Relaxed structures: R-3m BaGeF6(11-20) on R-3m KLaTe2(01-12)

4 cells of BaGeF6(11-20) on 3 of KLaTe2(01-12), with [1-10-1] along [20-2-1]; the film is strained by +1.6% and −0.3% in the plane and −0.5% along its normal. The learned potential PET-MAD placed the film on the substrate, for up to three pairs of terminations. DFT then relaxed up to 6 Å on each side of the interface, with the rest of the substrate held and the rest of the film rigid, and the same atoms of each slab alone.

The interface (20 Ba, 120 F, 20 Ge, 15 K, 15 La and 30 Te atoms), relaxed in r2SCAN+rVV10:
220
Lattice="4.6917 8.5285 0 -9.3835 8.5285 0 0 0 50.4" pbc="T T F"
Te -0.002 0.285 6.603
Te -4.694 8.813 6.603
Te -0.002 8.813 6.603
K 0 3.294 8.335
K -4.692 11.822 8.335
K 0 11.822 8.335
La -7.04 7.902 8.366
La -2.349 7.902 8.366
La 2.343 7.902 8.366
Te -4.694 6.374 10.167
Te -0.002 6.374 10.167
Te -4.694 14.903 10.167
Te -7.041 10.284 10.431
Te -2.349 10.284 10.431
Te 2.343 10.284 10.431
La 0 0.393 12.205
K -2.346 4.657 12.205
K 2.346 4.657 12.205
La -4.692 8.921 12.205
La 0 8.921 12.205
K -2.346 13.185 12.205
Te -7.038 7.664 14.054
Te -2.346 7.664 14.054
Te 2.346 7.664 14.054
Te 0 2.941 14.208
Te -4.692 11.469 14.208
Te 0 11.469 14.208
K -4.692 5.947 16.058
K 0 5.948 16.058
La -7.038 10.212 16.058
La -2.346 10.212 16.058
La 2.346 10.212 16.058
K -4.692 14.476 16.058
Te 0 0.426 17.907
Te -4.692 8.954 17.907
Te 0 8.954 17.907
Te -2.346 4.231 18.061
Te -7.038 12.76 18.061
Te -2.346 12.76 18.061
La 0 2.974 19.91
K -7.038 7.238 19.91
K -2.346 7.238 19.91
K 2.346 7.238 19.91
La -4.692 11.502 19.91
La 0 11.502 19.91
Te -6.947 10.182 21.582
Te -4.569 14.037 21.611
Te 2.306 10.187 21.712
Te -2.422 10.416 21.934
Te -0.198 5.555 22.031
Te -4.668 5.557 22.329
K -9.258 8.471 23.125
La 2.321 4.312 23.367
La -2.508 12.971 24.003
La -2.237 3.803 24.056
K -4.872 8.73 24.14
K 0.926 8.104 24.476
Te 0.545 2.525 25.048
Te -0.235 11.25 25.222
Te -5.45 14.703 25.179
F -1.865 4.359 26.621
F -6.39 8.402 26.555
F -4.139 9.618 26.599
F 0.424 5.591 26.719
F -3.875 12.419 26.74
F -1.918 13.962 26.675
F 2.697 9.665 26.805
F 0.519 8.318 27.018
Ge -5.321 9.046 27.844
F -6.29 10.568 27.828
Ge -0.702 4.966 27.935
F -1.742 6.449 27.876
F -4.343 7.522 27.869
Ba -8.886 9.029 27.935
Ge -2.978 13.297 27.999
F -4.038 14.735 28.029
F 0.267 3.462 28.107
Ba -4.221 4.783 28.107
Ba -1.775 9.185 28.121
Ba -6.586 13.316 28.11
F 2.747 7.578 28.184
Ge 1.713 9.054 28.153
F -1.85 11.89 28.177
F 0.685 10.529 28.261
F -6.444 8.395 29.103
F -4.248 9.729 29.133
F -1.841 4.272 29.161
F 0.334 5.682 29.235
F -1.916 14.114 29.224
F 2.889 9.813 29.309
F -4.066 12.581 29.258
F 0.687 8.394 29.477
F 0.665 1.935 30.413
F -4.084 6.26 30.425
F -1.912 7.668 30.42
F -6.563 11.882 30.424
F -4.258 16.187 30.414
F 2.968 6.188 30.452
F -1.719 10.471 30.457
F 0.436 11.974 30.455
Ba -1.802 2.696 31.634
F 0.662 4.126 31.626
Ba -6.515 6.97 31.634
F -1.936 5.502 31.675
Ba 0.533 6.941 31.692
Ge -2.99 6.96 31.678
F -4.046 8.421 31.669
F 2.988 8.395 31.664
F -6.597 9.745 31.696
F 0.434 9.788 31.706
Ge -7.667 11.194 31.675
Ba -4.157 11.215 31.656
Ge -0.638 11.225 31.693
F -1.714 12.669 31.663
F -4.254 14.031 31.687
Ge -5.33 15.477 31.675
F 0.614 1.979 32.929
F -4.077 6.243 32.929
F 2.96 6.243 32.929
F -1.899 7.676 32.929
F -1.732 10.508 32.929
F -6.591 11.94 32.929
F 0.446 11.94 32.929
F -4.245 16.204 32.929
F -1.732 4.11 34.035
F 0.445 5.546 34.034
F -6.424 8.374 34.035
F 0.614 8.374 34.035
F -4.247 9.81 34.034
F 2.791 9.81 34.034
F -4.078 12.638 34.035
F -1.901 14.075 34.034
F 0.415 3.386 35.287
Ba -4.162 4.831 35.29
Ge -0.642 4.827 35.291
F -1.7 6.268 35.29
F -4.277 7.651 35.287
F 2.761 7.651 35.287
Ba -8.854 9.095 35.29
Ge -5.334 9.092 35.291
Ba -1.816 9.095 35.29
Ge 1.703 9.092 35.291
F -6.391 10.532 35.29
F 0.646 10.532 35.29
F -1.931 11.915 35.287
Ba -6.508 13.359 35.29
Ge -2.988 13.356 35.291
F -4.045 14.797 35.29
F -1.732 4.111 36.547
F 0.447 5.544 36.547
F -6.423 8.375 36.547
F 0.614 8.375 36.547
F -4.245 9.808 36.547
F 2.792 9.808 36.547
F -4.077 12.64 36.547
F -1.899 14.072 36.547
F 0.614 1.978 37.654
F -4.078 6.242 37.654
F 2.96 6.242 37.654
F -1.901 7.678 37.653
F -1.732 10.506 37.654
F -6.593 11.943 37.653
F 0.445 11.943 37.653
F -4.247 16.207 37.653
F 0.636 4.139 38.912
F -1.918 5.516 38.907
Ge -2.988 6.959 38.894
F -4.056 8.403 38.912
F 2.982 8.404 38.912
F -6.61 9.78 38.907
F 0.428 9.78 38.907
Ge -7.679 11.223 38.894
Ge -0.642 11.223 38.894
F -1.71 12.668 38.912
F -4.264 14.044 38.907
Ge -5.333 15.487 38.894
Ba -1.817 2.699 38.962
Ba -6.508 6.964 38.962
Ba 0.529 6.964 38.962
Ba -4.162 11.228 38.962
F 0.629 1.97 40.152
F -4.062 6.234 40.152
F 2.975 6.234 40.152
F -1.913 7.68 40.154
F -1.717 10.498 40.152
F -6.604 11.944 40.154
F 0.433 11.944 40.154
F -4.258 16.208 40.154
F -1.721 4.162 41.338
F 0.437 5.506 41.344
F -6.413 8.427 41.338
F 0.625 8.427 41.338
F -4.255 9.77 41.344
F 2.783 9.77 41.344
F -4.067 12.691 41.338
F -1.909 14.034 41.344
Ba -4.163 4.832 42.484
Ba -8.855 9.096 42.484
Ba -1.817 9.096 42.484
Ba -6.509 13.36 42.484
F 0.368 3.312 42.617
F -1.653 6.351 42.627
F -4.323 7.577 42.617
F 2.714 7.577 42.617
F -6.344 10.615 42.627
F 0.693 10.615 42.627
F -1.977 11.841 42.617
F -3.998 14.88 42.627
Ge -0.644 4.831 42.651
Ge -5.336 9.095 42.651
Ge 1.702 9.095 42.651
Ge -2.99 13.359 42.651
F -1.809 4.194 43.83
F 0.518 5.458 43.837
F -6.501 8.458 43.83
F 0.537 8.458 43.83
F -4.173 9.723 43.837
F 2.864 9.723 43.837
F -4.155 12.722 43.83
F -1.828 13.987 43.837

The strained slab of R-3m BaGeF6(11-20) alone (20 Ba, 120 F and 20 Ge atoms), relaxed in r2SCAN+rVV10:
160
Lattice="4.6917 8.5285 0 -9.3835 8.5285 0 0 0 30.24" pbc="T T F"
F -1.791 4.212 6.581
F 0.538 5.474 6.573
F -6.482 8.476 6.581
F 0.555 8.479 6.58
F -4.154 9.74 6.574
F 2.883 9.741 6.574
F -4.137 12.741 6.581
F -1.808 14.005 6.574
F 0.387 3.33 7.794
Ge -0.625 4.848 7.761
F -1.634 6.367 7.787
F -4.305 7.594 7.794
F 2.733 7.594 7.794
Ge -5.317 9.112 7.761
Ge 1.721 9.112 7.761
F -6.326 10.631 7.787
F 0.712 10.631 7.786
F -1.959 11.858 7.795
Ge -2.971 13.376 7.761
F -3.98 14.896 7.787
Ba -4.145 4.848 7.929
Ba -8.837 9.113 7.929
Ba -1.799 9.113 7.929
Ba -6.491 13.377 7.929
F -1.703 4.18 9.073
F 0.456 5.524 9.068
F -6.395 8.444 9.073
F 0.643 8.445 9.074
F -4.236 9.79 9.067
F 2.801 9.79 9.067
F -4.048 12.708 9.073
F -1.89 14.054 9.067
F 0.647 1.988 10.26
F -4.045 6.252 10.26
F 2.993 6.252 10.26
F -1.894 7.697 10.258
F -1.699 10.517 10.26
F -6.586 11.962 10.258
F 0.452 11.962 10.258
F -4.24 16.226 10.258
Ba -1.798 2.718 11.452
F 0.656 4.158 11.499
F -1.9 5.532 11.504
Ba -6.49 6.982 11.452
Ge -2.97 6.976 11.518
Ba 0.548 6.982 11.452
F -4.036 8.422 11.499
F 3.002 8.422 11.499
F -6.592 9.796 11.504
F 0.446 9.796 11.504
Ge -7.661 11.241 11.518
Ba -4.144 11.246 11.452
Ge -0.624 11.241 11.518
F -1.69 12.687 11.499
F -4.246 14.061 11.504
Ge -5.315 15.505 11.518
F 0.632 1.997 12.759
F -4.06 6.262 12.759
F 2.978 6.262 12.759
F -1.882 7.694 12.759
F -1.714 10.526 12.759
F -6.573 11.958 12.759
F 0.464 11.958 12.759
F -4.227 16.223 12.759
F -1.714 4.128 13.865
F 0.463 5.564 13.864
F -6.406 8.392 13.865
F 0.632 8.392 13.865
F -4.229 9.829 13.864
F 2.809 9.829 13.864
F -4.06 12.656 13.865
F -1.883 14.093 13.864
F 0.433 3.405 15.117
Ba -4.144 4.849 15.12
Ge -0.625 4.846 15.121
F -1.682 6.286 15.12
F -4.259 7.669 15.117
F 2.779 7.669 15.117
Ba -8.836 9.113 15.12
Ge -5.316 9.11 15.121
Ba -1.799 9.113 15.12
Ge 1.721 9.11 15.121
F -6.373 10.551 15.12
F 0.664 10.551 15.12
F -1.913 11.933 15.117
Ba -6.49 13.377 15.12
Ge -2.97 13.374 15.121
F -4.028 14.815 15.12
F -1.714 4.129 16.377
F 0.464 5.562 16.377
F -6.406 8.394 16.377
F 0.632 8.394 16.377
F -4.227 9.826 16.377
F 2.81 9.826 16.377
F -4.06 12.658 16.377
F -1.881 14.091 16.377
F 0.632 1.996 17.484
F -4.06 6.26 17.484
F 2.977 6.26 17.484
F -1.883 7.697 17.482
F -1.714 10.524 17.484
F -6.575 11.961 17.482
F 0.463 11.961 17.482
F -4.229 16.225 17.482
F 0.654 4.158 18.741
F -1.9 5.534 18.737
Ge -2.97 6.977 18.724
F -4.038 8.422 18.741
F 3 8.422 18.741
F -6.592 9.798 18.737
F 0.446 9.798 18.737
Ge -7.661 11.241 18.724
Ge -0.624 11.241 18.724
F -1.692 12.686 18.741
F -4.246 14.062 18.737
Ge -5.316 15.506 18.724
Ba -1.799 2.718 18.792
Ba -6.49 6.982 18.792
Ba 0.547 6.982 18.792
Ba -4.144 11.246 18.792
F 0.647 1.988 19.982
F -4.045 6.252 19.982
F 2.993 6.252 19.982
F -1.895 7.698 19.984
F -1.699 10.516 19.982
F -6.586 11.962 19.984
F 0.451 11.962 19.984
F -4.241 16.226 19.984
F -1.703 4.181 21.168
F 0.455 5.524 21.174
F -6.395 8.445 21.168
F 0.642 8.445 21.168
F -4.237 9.788 21.174
F 2.801 9.788 21.174
F -4.049 12.709 21.168
F -1.891 14.052 21.174
Ba -4.146 4.85 22.314
Ba -8.837 9.114 22.314
Ba -1.8 9.114 22.314
Ba -6.491 13.378 22.314
F 0.386 3.331 22.447
F -4.305 7.595 22.447
F 2.732 7.595 22.447
F -1.96 11.859 22.447
Ge -0.626 4.849 22.481
F -1.635 6.369 22.457
Ge -5.318 9.113 22.481
Ge 1.72 9.113 22.481
F -6.326 10.634 22.457
F 0.711 10.634 22.457
Ge -2.972 13.377 22.481
F -3.98 14.898 22.457
F -1.791 4.212 23.66
F 0.536 5.476 23.667
F -6.483 8.476 23.66
F 0.555 8.476 23.66
F -4.155 9.741 23.667
F 2.882 9.741 23.667
F -4.137 12.74 23.66
F -1.81 14.005 23.667
